Relaxed structures from a DFT study of interstitial Pt in GaN (P63mc)

They can include metastable forms and reference structures, such as a clean host or a free molecule. Learned potentials proposed many of the starting structures, and made any amorphous part.

A periodic cell (Ga78N78Pt), relaxed in HSE06:
157
Lattice="11.1438 -2.7574 5.1846 -1.592 -8.2721 10.3692 6.3679 -5.5148 -10.3692" pbc="T T T"
N 7.96 -6.437 -8.412
Ga 6.371 -7.36 -7.772
N 6.384 -7.36 -5.823
N 9.579 -7.315 -5.824
N 12.739 -7.344 -5.835
N 4.815 -4.657 -5.818
Ga 6.373 -9.19 -5.195
Ga 9.603 -9.133 -5.177
Ga 4.794 -6.464 -5.186
Ga 7.968 -6.435 -5.189
Ga 11.161 -6.411 -5.186
N 6.37 -9.197 -3.237
N 9.56 -9.189 -3.224
N 12.735 -9.187 -3.225
N 15.917 -9.195 -3.204
N 4.779 -6.438 -3.235
N 7.958 -6.439 -3.233
N 11.142 -6.433 -3.228
N 3.173 -3.679 -3.234
N 6.361 -3.675 -3.238
Ga 4.776 -10.11 -2.602
Ga 7.961 -10.093 -2.575
Ga 11.148 -10.107 -2.587
Ga 14.323 -10.106 -2.58
Ga 6.366 -7.359 -2.599
Ga 9.548 -7.353 -2.596
Ga 15.921 -7.353 -2.577
Ga 12.736 -7.347 -2.597
Ga 4.773 -4.599 -2.602
Ga 7.946 -4.602 -2.604
N 4.783 -10.121 -0.655
N 3.195 -7.347 -0.664
N 4.748 -4.595 -0.65
N 6.361 -12.874 -0.632
N 7.944 -10.128 -0.631
N 11.139 -10.114 -0.634
N 14.315 -10.094 -0.631
N 6.355 -7.366 -0.647
N 9.495 -7.412 -0.644
N 12.719 -7.347 -0.635
N 10.887 -4.735 -0.647
N 7.874 -4.615 -0.649
N 3.183 -1.836 -0.636
Ga 7.951 -11.962 -0.001
Ga 11.138 -11.952 0
Ga 4.774 -11.949 0.006
Ga 14.302 -11.922 0.006
Ga 3.202 -9.183 -0.034
Ga 6.36 -9.197 0
Ga 9.53 -9.232 0.004
Ga 12.729 -9.19 0
Ga 11.067 -6.552 0.011
Ga 14.369 -6.494 -0.003
Ga 4.776 -6.431 -0.012
Ga 7.932 -6.45 -0.001
Ga 3.173 -3.672 0.003
Ga 6.317 -3.677 0.002
Ga 9.4 -3.68 0.013
Ga 1.586 -0.925 0.004
N 9.553 -14.701 1.946
N 7.955 -11.956 1.949
N 3.229 -9.175 1.899
N 6.379 -9.19 1.947
N 1.632 -6.409 1.905
N 4.8 -6.419 1.936
N 4.775 -11.949 1.959
N 11.144 -11.949 1.951
N 14.324 -11.946 1.955
N 9.55 -9.205 1.953
N 12.733 -9.185 1.95
N 7.959 -6.434 1.952
N 11.121 -6.449 1.965
N 3.19 -3.665 1.952
N 6.357 -3.67 1.952
N 9.524 -3.688 1.969
Ga 6.366 -12.872 2.595
Ga 9.549 -12.867 2.584
Ga 12.736 -12.867 2.587
Ga 4.788 -10.107 2.593
Ga 7.957 -10.123 2.586
Ga 11.148 -10.112 2.586
Ga 14.33 -10.106 2.579
Ga 6.37 -7.356 2.592
Ga 9.53 -7.376 2.599
Ga 12.729 -7.352 2.595
Ga 3.21 -7.343 2.565
Ga 1.608 -4.595 2.604
Ga 4.772 -4.59 2.594
Ga 7.925 -4.602 2.606
Ga 3.189 -1.83 2.593
Ga 6.362 -1.834 2.586
Ga 11.02 -4.667 2.751
N 2.036 -10.362 4.392
N 14.337 -15.635 4.545
N 6.383 -12.875 4.546
N 9.557 -12.86 4.53
N 12.746 -12.868 4.535
N 4.917 -10.121 4.542
N 8 -10.122 4.532
N 11.163 -10.102 4.534
Pt 1.133 -8.544 4.481
N 9.558 -7.351 4.544
N 3.292 -7.298 4.52
N 6.412 -7.346 4.546
N 12.73 -7.34 4.54
N 4.805 -4.566 4.547
N 1.66 -4.484 4.549
N 7.961 -4.588 4.555
N 11.107 -4.621 4.648
Ga 12.742 -14.712 5.157
Ga 4.79 -11.957 5.173
Ga 7.968 -11.952 5.181
Ga 11.147 -11.946 5.155
Ga 3.381 -9.214 5.233
Ga 6.448 -9.182 5.192
Ga 9.564 -9.192 5.161
Ga 12.759 -9.183 5.156
Ga 11.14 -6.466 5.231
Ga 4.844 -6.398 5.186
Ga 7.981 -6.424 5.196
Ga 1.674 -6.266 5.237
Ga 6.381 -3.655 5.191
Ga 9.53 -3.666 5.231
N 12.736 -14.748 7.093
N 7.951 -11.952 7.14
N 11.13 -11.956 7.093
N 6.377 -9.188 7.148
N 9.518 -9.173 7.097
N 4.787 -6.428 7.141
N 7.961 -6.424 7.144
N 3.205 -9.197 7.167
N 11.146 -6.451 7.169
N 1.598 -6.42 7.169
Ga 12.795 -12.906 7.683
Ga 11.143 -10.042 7.69
Ga 9.554 -12.862 7.766
Ga 1.6 -10.122 7.782
Ga 4.797 -10.12 7.796
Ga 7.966 -10.114 7.776
Ga 9.544 -7.354 7.796
Ga -0.009 -7.34 7.786
Ga 3.195 -7.349 7.777
Ga 6.375 -7.35 7.781
N 11.144 -9.611 9.584
N 4.773 -10.112 9.742
N 7.948 -10.121 9.738
N 3.181 -7.353 9.73
N 6.359 -7.351 9.734
N 9.51 -7.29 9.74
Ga 3.18 -9.188 10.367
Ga 6.359 -9.184 10.373
Ga 9.516 -9.128 10.37
Ga 10.613 -12.245 10.74
N 6.369 -9.193 12.324
N 9.543 -9.199 12.322
N 11.027 -12.015 12.538
Ga 7.955 -10.115 12.967

A periodic cell (Ga78N78Pt, charge +1, net moment 1 μB), relaxed in HSE06:
157
Lattice="11.1438 -2.7574 5.1846 -1.592 -8.2721 10.3692 6.3679 -5.5148 -10.3692" pbc="T T T"
N 7.952 -6.439 -8.402
Ga 6.358 -7.357 -7.772
N 6.369 -7.36 -5.823
N 9.55 -7.352 -5.82
N 12.731 -7.35 -5.82
N 4.802 -4.598 -5.809
Ga 6.369 -9.194 -5.185
Ga 4.783 -6.441 -5.185
Ga 7.954 -6.433 -5.194
Ga 11.137 -6.429 -5.191
N 6.375 -9.199 -3.232
N 9.558 -9.193 -3.247
N 12.732 -9.196 -3.236
N 4.796 -6.458 -3.229
N 7.956 -6.431 -3.245
N 11.147 -6.434 -3.236
N 3.3 -3.721 -3.242
N 6.415 -3.674 -3.224
N 15.883 -9.173 -3.137
Ga 4.792 -10.117 -2.59
Ga 7.974 -10.096 -2.593
Ga 11.141 -10.103 -2.593
Ga 14.3 -10.118 -2.552
Ga 6.386 -7.367 -2.592
Ga 9.539 -7.361 -2.639
Ga 12.751 -7.358 -2.626
Ga 15.92 -7.328 -2.561
Ga 4.867 -4.634 -2.585
Ga 7.991 -4.602 -2.593
N 9.503 -7.381 -0.7
N 12.769 -7.373 -0.683
N 11.135 -4.585 -0.681
N 6.361 -12.871 -0.637
N 4.779 -10.117 -0.64
N 7.953 -10.119 -0.642
N 11.141 -10.102 -0.637
N 14.326 -10.119 -0.613
N 3.191 -7.357 -0.639
N 6.366 -7.358 -0.637
N 4.784 -4.602 -0.636
N 7.963 -4.597 -0.634
N 3.204 -1.832 -0.603
Ga 11.118 -6.498 -0.169
Ga 14.328 -11.958 0.006
Ga 4.773 -11.946 0.01
Ga 7.961 -11.95 0.001
Ga 11.142 -11.941 -0.003
Ga 3.192 -9.194 -0.002
Ga 6.369 -9.196 -0.001
Ga 9.539 -9.2 -0.005
Ga 12.736 -9.195 -0.004
Ga 4.78 -6.441 0.005
Ga 7.955 -6.437 -0.011
Ga 14.354 -6.442 -0.028
Ga 3.202 -3.679 0.02
Ga 6.369 -3.674 0
Ga 1.606 -0.903 0.028
N 11.076 -6.861 1.77
N 7.942 -11.971 1.95
N 11.124 -11.941 1.949
N 9.509 -9.252 1.948
N 3.195 -9.189 1.945
Pt 12.281 -5.351 1.904
N 9.335 -3.541 1.943
N 9.539 -14.699 1.968
N 4.773 -11.951 1.957
N 14.338 -11.981 1.957
N 12.767 -9.279 1.953
N 6.362 -9.194 1.952
N 1.602 -6.437 1.963
N 4.77 -6.435 1.956
N 7.95 -6.426 1.955
N 3.164 -3.672 1.96
N 6.3 -3.662 1.951
Ga 6.358 -12.875 2.599
Ga 9.541 -12.863 2.596
Ga 12.712 -12.832 2.593
Ga 14.372 -10.164 2.596
Ga 4.777 -10.112 2.593
Ga 7.93 -10.145 2.591
Ga 11.122 -10.12 2.592
Ga 3.187 -7.36 2.6
Ga 6.352 -7.362 2.594
Ga 9.472 -7.443 2.608
Ga 1.581 -4.597 2.596
Ga 4.736 -4.601 2.596
Ga 7.831 -4.595 2.605
Ga 3.176 -1.837 2.602
Ga 6.345 -1.827 2.599
Ga 12.895 -7.55 2.697
Ga 10.655 -4.265 2.97
N 6.373 -12.869 4.544
N 9.552 -12.862 4.547
N 12.733 -12.851 4.544
N 1.63 -10.121 4.508
N 4.792 -10.112 4.545
N 7.96 -10.11 4.541
N 11.143 -10.101 4.544
N 6.37 -7.349 4.547
N 9.544 -7.346 4.545
N 1.589 -4.594 4.542
N 4.763 -4.6 4.543
N 14.312 -15.611 4.556
N 3.187 -7.356 4.551
N 12.747 -7.373 4.593
N 7.94 -4.586 4.559
N 11.045 -4.53 4.755
Ga 12.717 -14.68 5.183
Ga 4.794 -11.945 5.192
Ga 7.957 -11.946 5.179
Ga 11.139 -11.94 5.18
Ga 3.204 -9.194 5.178
Ga 6.377 -9.188 5.185
Ga 9.546 -9.194 5.184
Ga 12.742 -9.223 5.214
Ga 1.599 -6.427 5.182
Ga 4.776 -6.434 5.188
Ga 7.95 -6.429 5.199
Ga 11.134 -6.449 5.199
Ga 3.175 -3.679 5.176
Ga 6.335 -3.674 5.189
Ga 9.432 -3.608 5.337
N 0.31 -9.023 7.018
N 12.743 -14.701 7.126
N 7.967 -11.939 7.127
N 11.154 -11.939 7.131
N 3.295 -9.173 7.133
N 6.407 -9.18 7.137
N 9.557 -9.182 7.129
N 1.621 -6.402 7.136
N 4.791 -6.422 7.139
N 7.964 -6.425 7.146
N 11.136 -6.437 7.142
Ga 9.555 -12.857 7.739
Ga 12.75 -12.865 7.75
Ga 4.849 -10.112 7.785
Ga 7.98 -10.106 7.776
Ga 11.146 -10.095 7.756
Ga 9.548 -7.352 7.784
Ga 0.038 -7.298 7.786
Ga 3.206 -7.334 7.774
Ga 6.375 -7.347 7.778
Ga 1.801 -10.088 7.851
N 4.783 -10.11 9.738
N 7.961 -10.104 9.734
N 11.146 -10.073 9.695
N 3.185 -7.351 9.729
N 9.551 -7.353 9.735
N 6.365 -7.346 9.73
Ga 11.193 -11.91 10.259
Ga 7.961 -11.944 10.352
Ga 3.208 -9.175 10.398
Ga 6.368 -9.179 10.366
Ga 9.554 -9.19 10.364
N 9.549 -9.205 12.327
N 6.314 -9.137 12.318
Ga 7.889 -9.986 12.972

A periodic cell (Ga78N78Pt, charge +2), relaxed in HSE06:
157
Lattice="11.1438 -2.7574 5.1846 -1.592 -8.2721 10.3692 6.3679 -5.5148 -10.3692" pbc="T T T"
N 7.955 -6.441 -8.432
Ga 6.367 -7.353 -7.77
N 12.737 -7.358 -5.813
N 6.369 -7.348 -5.821
N 9.548 -7.347 -5.823
N 4.785 -4.592 -5.818
Ga 6.366 -9.185 -5.186
Ga 9.552 -9.181 -5.181
Ga 4.777 -6.438 -5.195
Ga 7.958 -6.431 -5.186
Ga 11.14 -6.435 -5.196
N 6.369 -9.191 -3.231
N 9.565 -9.175 -3.23
N 12.736 -9.192 -3.227
N 15.906 -9.184 -3.181
N 4.777 -6.453 -3.238
N 7.957 -6.43 -3.232
N 11.144 -6.437 -3.244
N 3.152 -3.751 -3.245
N 6.359 -3.673 -3.225
Ga 4.763 -10.082 -2.593
Ga 7.98 -10.073 -2.593
Ga 11.146 -10.105 -2.593
Ga 14.315 -10.11 -2.57
Ga 6.38 -7.363 -2.593
Ga 12.736 -7.355 -2.616
Ga 9.551 -7.346 -2.607
Ga 15.924 -7.342 -2.584
Ga 4.833 -4.667 -2.571
Ga 7.966 -4.601 -2.595
N 12.734 -7.361 -0.655
N 11.121 -4.586 -0.703
N 6.369 -12.874 -0.638
N 4.782 -10.117 -0.644
N 7.96 -10.115 -0.639
N 11.141 -10.111 -0.639
N 14.322 -10.107 -0.625
N 3.194 -7.358 -0.647
N 6.369 -7.356 -0.64
N 9.54 -7.355 -0.647
N 4.77 -4.603 -0.637
N 7.95 -4.594 -0.64
N 3.251 -1.856 -0.518
Ga 11.133 -6.443 -0.082
Ga 14.334 -6.442 -0.075
Ga 4.77 -11.947 0.011
Ga 7.969 -11.949 0.011
Ga 11.149 -11.945 0.001
Ga 14.321 -11.945 0.003
Ga 3.194 -9.196 -0.011
Ga 6.37 -9.195 -0.004
Ga 9.551 -9.197 -0.011
Ga 12.731 -9.198 -0.009
Ga 4.781 -6.451 0.009
Ga 7.954 -6.433 -0.008
Ga 6.364 -3.673 0.001
Ga 1.591 -0.925 -0.013
Ga 3.188 -3.72 0.066
N 12.73 -9.259 1.948
N 3.203 -9.186 1.936
N 6.369 -9.192 1.948
N 9.549 -9.212 1.945
N 11.17 -6.508 1.934
N 1.623 -6.423 1.94
Pt 12.732 -5.01 1.851
N 6.308 -3.666 1.948
N 9.434 -3.664 1.947
N 9.557 -14.699 2.003
N 7.956 -11.96 1.955
N 11.134 -11.967 1.953
N 14.315 -11.956 1.952
N 4.777 -11.95 1.955
N 4.779 -6.434 1.957
N 7.962 -6.432 1.954
N 3.169 -3.682 1.987
Ga 6.363 -12.877 2.589
Ga 9.546 -12.863 2.613
Ga 12.728 -12.871 2.594
Ga 4.783 -10.112 2.589
Ga 7.944 -10.127 2.582
Ga 11.129 -10.149 2.594
Ga 14.338 -10.142 2.59
Ga 3.191 -7.359 2.596
Ga 6.357 -7.364 2.594
Ga 9.488 -7.423 2.609
Ga 1.587 -4.6 2.62
Ga 4.747 -4.604 2.614
Ga 7.839 -4.596 2.598
Ga 3.176 -1.836 2.6
Ga 6.366 -1.837 2.614
Ga 12.73 -7.53 2.691
Ga 10.648 -4.731 2.854
N 6.363 -12.869 4.541
N 12.737 -12.867 4.548
N 1.615 -10.101 4.485
N 4.785 -10.109 4.545
N 7.958 -10.111 4.527
N 11.145 -10.109 4.545
N 6.369 -7.35 4.544
N 9.548 -7.349 4.54
N 7.948 -4.593 4.548
N 14.328 -15.63 4.553
N 9.549 -12.862 4.558
N 3.184 -7.354 4.553
N 12.733 -7.369 4.589
N 1.596 -4.579 4.559
N 4.77 -4.598 4.557
N 11.076 -4.614 4.667
Ga 12.731 -14.703 5.18
Ga 11.143 -11.951 5.179
Ga 4.783 -11.944 5.179
Ga 7.949 -11.944 5.17
Ga 3.194 -9.192 5.164
Ga 6.378 -9.187 5.173
Ga 9.54 -9.199 5.167
Ga 12.75 -9.225 5.198
Ga 1.599 -6.413 5.173
Ga 4.776 -6.434 5.191
Ga 7.948 -6.43 5.195
Ga 6.35 -3.677 5.197
Ga 11.133 -6.479 5.251
Ga 9.487 -3.643 5.272
N 12.74 -14.712 7.13
N 7.943 -11.937 7.12
N 11.146 -11.934 7.138
N 3.3 -9.177 7.134
N 6.422 -9.175 7.127
N 9.545 -9.167 7.104
N 1.628 -6.392 7.134
N 4.787 -6.429 7.143
N 7.962 -6.421 7.141
N 11.14 -6.444 7.172
Ga 9.53 -12.869 7.711
Ga 12.761 -12.869 7.715
Ga 11.149 -10.053 7.688
Ga 4.896 -10.105 7.781
Ga 7.991 -10.107 7.771
Ga 3.204 -7.327 7.789
Ga 6.379 -7.342 7.78
Ga 9.539 -7.347 7.789
Ga 0.004 -7.155 7.82
Ga 2.083 -10.243 8.037
N 11.146 -9.99 9.609
N 4.788 -10.107 9.735
N 7.971 -10.11 9.731
N 3.187 -7.357 9.739
N 6.368 -7.354 9.732
N 9.542 -7.334 9.734
Ga 11.145 -11.839 10.027
Ga 7.953 -11.948 10.347
Ga 6.386 -9.186 10.377
Ga 9.553 -9.167 10.355
Ga 3.246 -9.156 10.457
N 11.15 -11.503 11.978
N 6.359 -9.193 12.328
N 9.52 -9.154 12.315
Ga 7.946 -10.088 12.974

A periodic cell (Ga78N78Pt, charge +4), relaxed in HSE06:
157
Lattice="11.1438 -2.7574 5.1846 -1.592 -8.2721 10.3692 6.3679 -5.5148 -10.3692" pbc="T T T"
N 7.957 -6.449 -8.406
Ga 6.352 -7.334 -7.774
N 12.738 -7.362 -5.822
N 6.349 -7.309 -5.823
N 9.564 -7.328 -5.831
N 4.761 -4.569 -5.824
Ga 6.318 -9.113 -5.183
Ga 9.601 -9.13 -5.193
Ga 4.758 -6.417 -5.179
Ga 7.966 -6.433 -5.189
Ga 11.154 -6.43 -5.201
N 6.34 -3.668 -3.252
N 6.371 -9.213 -3.233
N 9.562 -9.209 -3.246
N 12.742 -9.192 -3.228
N 15.91 -9.186 -3.239
N 11.137 -6.459 -3.246
N 4.771 -6.443 -3.224
N 7.955 -6.437 -3.238
N 3.179 -3.697 -3.204
Ga 4.767 -10.1 -2.571
Ga 11.168 -10.095 -2.572
Ga 14.33 -10.113 -2.588
Ga 7.978 -10.04 -2.59
Ga 9.54 -7.354 -2.6
Ga 12.724 -7.367 -2.588
Ga 15.915 -7.363 -2.592
Ga 6.368 -7.344 -2.598
Ga 4.781 -4.617 -2.582
Ga 7.934 -4.596 -2.607
Ga 3.186 -1.956 -2.435
N 7.968 -10.144 -0.675
N 6.365 -7.357 -0.651
N 9.521 -7.388 -0.65
N 10.974 -4.687 -0.713
N 7.907 -4.601 -0.656
N 6.378 -12.88 -0.628
N 4.782 -10.119 -0.605
N 11.157 -10.107 -0.627
N 14.331 -10.111 -0.633
N 3.184 -7.362 -0.59
N 12.739 -7.336 -0.629
N 4.763 -4.601 -0.637
N 3.173 -1.855 -0.552
Ga 4.764 -11.98 -0.017
Ga 7.957 -11.95 0.039
Ga 14.327 -11.944 0.015
Ga 3.195 -9.199 -0.006
Ga 6.396 -9.185 -0.036
Ga 9.557 -9.213 0
Ga 12.747 -9.193 0.013
Ga 11.102 -6.51 -0.008
Ga 14.328 -6.459 0.049
Ga 4.792 -6.431 -0.01
Ga 7.949 -6.437 -0.008
Ga 3.184 -3.703 0.032
Ga 6.339 -3.665 -0.011
Ga 9.454 -3.676 -0.014
Ga 1.582 -0.927 0.033
Ga 11.18 -11.928 0.057
N 4.785 -12.01 1.919
N 6.437 -9.175 1.907
N 9.573 -9.193 1.946
N 7.963 -6.43 1.945
N 11.15 -6.438 1.941
N 6.371 -3.669 1.944
N 9.562 -3.674 1.932
N 9.559 -14.703 1.968
N 14.332 -11.951 1.976
N 7.958 -11.947 1.973
N 11.161 -11.946 1.996
N 12.746 -9.196 1.969
N 1.565 -6.397 1.967
N 4.788 -6.427 1.961
N 3.203 -3.677 1.965
N 3.209 -9.203 2.128
Ga 4.957 -10.209 2.452
Ga 3.171 -7.26 2.477
Ga 1.576 -4.515 2.526
Ga 6.386 -12.899 2.599
Ga 9.559 -12.868 2.599
Ga 12.743 -12.873 2.614
Ga 8.005 -10.111 2.6
Ga 11.154 -10.107 2.604
Ga 14.329 -10.115 2.61
Ga 6.384 -7.351 2.59
Ga 9.539 -7.364 2.591
Ga 12.726 -7.375 2.608
Ga 4.793 -4.582 2.602
Ga 7.947 -4.599 2.589
Ga 11.068 -4.648 2.599
Ga 3.193 -1.832 2.59
Ga 6.368 -1.838 2.597
Ga 3.363 -9.292 4.301
N 4.934 -10.195 4.44
N 14.32 -15.633 4.536
N 6.375 -12.88 4.54
N 7.989 -10.102 4.547
N 6.355 -7.356 4.543
N 9.547 -7.352 4.541
N 7.959 -4.6 4.538
N 11.152 -4.582 4.515
N 1.582 -4.408 4.483
N 9.552 -12.863 4.552
N 12.745 -12.868 4.597
N 1.562 -10.073 4.582
N 11.148 -10.103 4.561
N 3.142 -7.343 4.584
N 12.729 -7.346 4.557
N 4.771 -4.614 4.556
Ga 1.552 -6.125 5.051
Ga 12.73 -14.727 5.177
Ga 4.789 -11.993 5.177
Ga 7.952 -11.943 5.165
Ga 11.127 -11.939 5.158
Ga 6.422 -9.18 5.184
Ga 9.562 -9.182 5.193
Ga 12.723 -9.179 5.168
Ga 4.813 -6.427 5.237
Ga 7.962 -6.43 5.184
Ga 11.129 -6.427 5.172
Ga 6.376 -3.68 5.189
Ga 9.54 -3.678 5.182
Pt 1.744 -8.361 5.907
N 12.727 -14.715 7.148
N 7.92 -11.937 7.117
N 11.096 -11.944 7.145
N 6.356 -9.181 7.127
N 1.622 -6.564 7.056
N 7.962 -6.434 7.138
N 11.118 -6.407 7.119
N 9.551 -9.191 7.165
N 4.798 -6.425 7.168
N 3.067 -9.122 7.291
Ga 9.472 -12.9 7.694
Ga 12.649 -12.897 7.658
Ga 4.775 -10.11 7.723
Ga 11.135 -10.108 7.742
Ga 7.948 -10.112 7.773
Ga 6.395 -7.35 7.797
Ga -0.065 -7.32 7.842
Ga 9.548 -7.343 7.777
Ga 3.293 -7.294 7.941
N 4.756 -10.096 9.687
N 7.967 -10.114 9.732
N 9.565 -7.362 9.738
N 6.376 -7.35 9.744
N 11.213 -10.153 9.78
N 3.203 -7.327 9.827
Ga 10.851 -12.073 10.233
Ga 3.191 -9.189 10.401
Ga 6.352 -9.184 10.364
Ga 9.516 -9.173 10.404
N 11.268 -11.913 12.234
N 6.363 -9.189 12.32
N 9.541 -9.188 12.341
Ga 7.933 -10.113 12.962

A periodic cell (Ga78N78Pt, charge +3, net moment 1 μB), relaxed in HSE06:
157
Lattice="11.1438 -2.7574 5.1846 -1.592 -8.2721 10.3692 6.3679 -5.5148 -10.3692" pbc="T T T"
N 7.952 -6.448 -8.399
Ga 6.348 -7.34 -7.771
N 6.351 -7.322 -5.82
N 9.562 -7.327 -5.832
N 12.742 -7.347 -5.822
N 4.764 -4.575 -5.822
Ga 6.329 -9.135 -5.184
Ga 9.597 -9.135 -5.197
Ga 4.762 -6.422 -5.18
Ga 7.963 -6.431 -5.192
Ga 11.152 -6.428 -5.197
N 6.346 -3.668 -3.255
N 6.375 -9.221 -3.235
N 9.559 -9.213 -3.249
N 12.742 -9.188 -3.227
N 15.906 -9.184 -3.228
N 11.137 -6.455 -3.243
N 4.773 -6.441 -3.226
N 7.957 -6.438 -3.242
N 3.169 -3.692 -3.209
Ga 4.77 -10.108 -2.577
Ga 7.978 -10.086 -2.605
Ga 11.165 -10.099 -2.582
Ga 14.327 -10.113 -2.585
Ga 6.373 -7.353 -2.609
Ga 9.541 -7.36 -2.602
Ga 12.724 -7.361 -2.584
Ga 15.913 -7.359 -2.588
Ga 4.775 -4.605 -2.593
Ga 7.936 -4.598 -2.609
Ga 3.131 -1.94 -2.444
N 7.968 -10.148 -0.678
N 6.373 -7.361 -0.665
N 9.526 -7.389 -0.653
N 10.994 -4.676 -0.697
N 4.764 -4.589 -0.651
N 7.911 -4.604 -0.658
N 6.374 -12.884 -0.627
N 4.78 -10.118 -0.61
N 11.157 -10.11 -0.633
N 14.33 -10.114 -0.631
N 3.186 -7.357 -0.6
N 12.739 -7.337 -0.627
N 3.16 -1.853 -0.55
Ga 4.766 -11.979 -0.02
Ga 7.954 -11.955 0.033
Ga 14.33 -11.949 0.012
Ga 3.196 -9.194 -0.001
Ga 6.398 -9.188 -0.044
Ga 9.554 -9.216 -0.007
Ga 12.745 -9.192 0.009
Ga 11.102 -6.503 0.002
Ga 4.804 -6.422 -0.038
Ga 7.952 -6.439 -0.012
Ga 14.333 -6.449 0.042
Ga 3.18 -3.701 0.025
Ga 6.344 -3.664 -0.013
Ga 9.46 -3.681 -0.004
Ga 1.565 -0.933 0.035
Ga 11.179 -11.931 0.053
N 4.782 -12.004 1.92
N 6.431 -9.177 1.902
N 9.565 -9.202 1.942
N 11.128 -6.453 1.949
N 1.559 -6.397 1.942
N 4.819 -6.404 1.914
N 7.964 -6.432 1.941
N 6.37 -3.66 1.941
N 9.532 -3.681 1.942
N 9.556 -14.704 1.964
N 7.955 -11.951 1.97
N 14.335 -11.951 1.971
N 11.161 -11.949 1.992
N 12.742 -9.199 1.965
N 3.197 -3.678 1.962
N 3.211 -9.189 2.103
Ga 3.197 -7.226 2.433
Ga 4.937 -10.198 2.451
Ga 1.576 -4.528 2.533
Ga 6.381 -12.896 2.599
Ga 9.557 -12.869 2.596
Ga 12.746 -12.871 2.613
Ga 7.997 -10.115 2.597
Ga 11.149 -10.11 2.598
Ga 14.329 -10.115 2.604
Ga 9.536 -7.372 2.59
Ga 12.715 -7.371 2.6
Ga 6.386 -7.349 2.577
Ga 4.796 -4.574 2.591
Ga 7.939 -4.6 2.59
Ga 11.06 -4.645 2.621
Ga 3.19 -1.833 2.588
Ga 6.369 -1.832 2.595
Ga 3.379 -9.199 4.312
N 4.919 -10.173 4.438
N 3.237 -7.226 4.426
N 14.318 -15.633 4.54
N 6.37 -12.874 4.541
N 9.551 -12.863 4.55
N 7.986 -10.106 4.545
N 6.375 -7.353 4.532
N 9.547 -7.361 4.544
N 4.79 -4.58 4.545
N 7.955 -4.598 4.542
N 1.587 -4.439 4.491
N 12.748 -12.862 4.59
N 1.575 -10.084 4.578
N 11.144 -10.108 4.552
N 12.725 -7.345 4.55
N 11.126 -4.596 4.551
Ga 1.609 -6.181 5.032
Ga 12.734 -14.716 5.182
Ga 4.783 -11.975 5.174
Ga 7.953 -11.945 5.169
Ga 11.13 -11.942 5.163
Ga 6.421 -9.177 5.182
Ga 9.561 -9.189 5.195
Ga 12.718 -9.178 5.157
Ga 4.836 -6.399 5.202
Ga 7.97 -6.43 5.183
Ga 11.125 -6.434 5.181
Ga 6.382 -3.664 5.189
Ga 9.534 -3.679 5.192
Pt 1.795 -8.4 5.926
N 7.927 -11.942 7.121
N 11.104 -11.948 7.141
N 6.356 -9.186 7.126
N 1.625 -6.562 7.077
N 4.797 -6.428 7.146
N 7.964 -6.435 7.138
N 11.117 -6.414 7.129
N 12.728 -14.706 7.151
N 9.553 -9.198 7.164
N 3.078 -9.15 7.343
Ga 9.487 -12.895 7.716
Ga 12.66 -12.887 7.691
Ga 4.766 -10.111 7.732
Ga 7.948 -10.116 7.776
Ga 11.142 -10.116 7.755
Ga -0.068 -7.36 7.83
Ga 6.391 -7.353 7.788
Ga 9.547 -7.351 7.78
Ga 3.291 -7.302 7.935
N 4.764 -10.097 9.697
N 7.969 -10.117 9.735
N 6.376 -7.351 9.738
N 9.564 -7.367 9.739
N 11.217 -10.16 9.778
N 3.204 -7.327 9.826
Ga 10.862 -12.066 10.323
Ga 3.185 -9.193 10.391
Ga 6.357 -9.186 10.366
Ga 9.534 -9.184 10.401
N 11.09 -11.987 12.335
N 6.365 -9.185 12.321
N 9.541 -9.194 12.341
Ga 7.932 -10.121 12.961
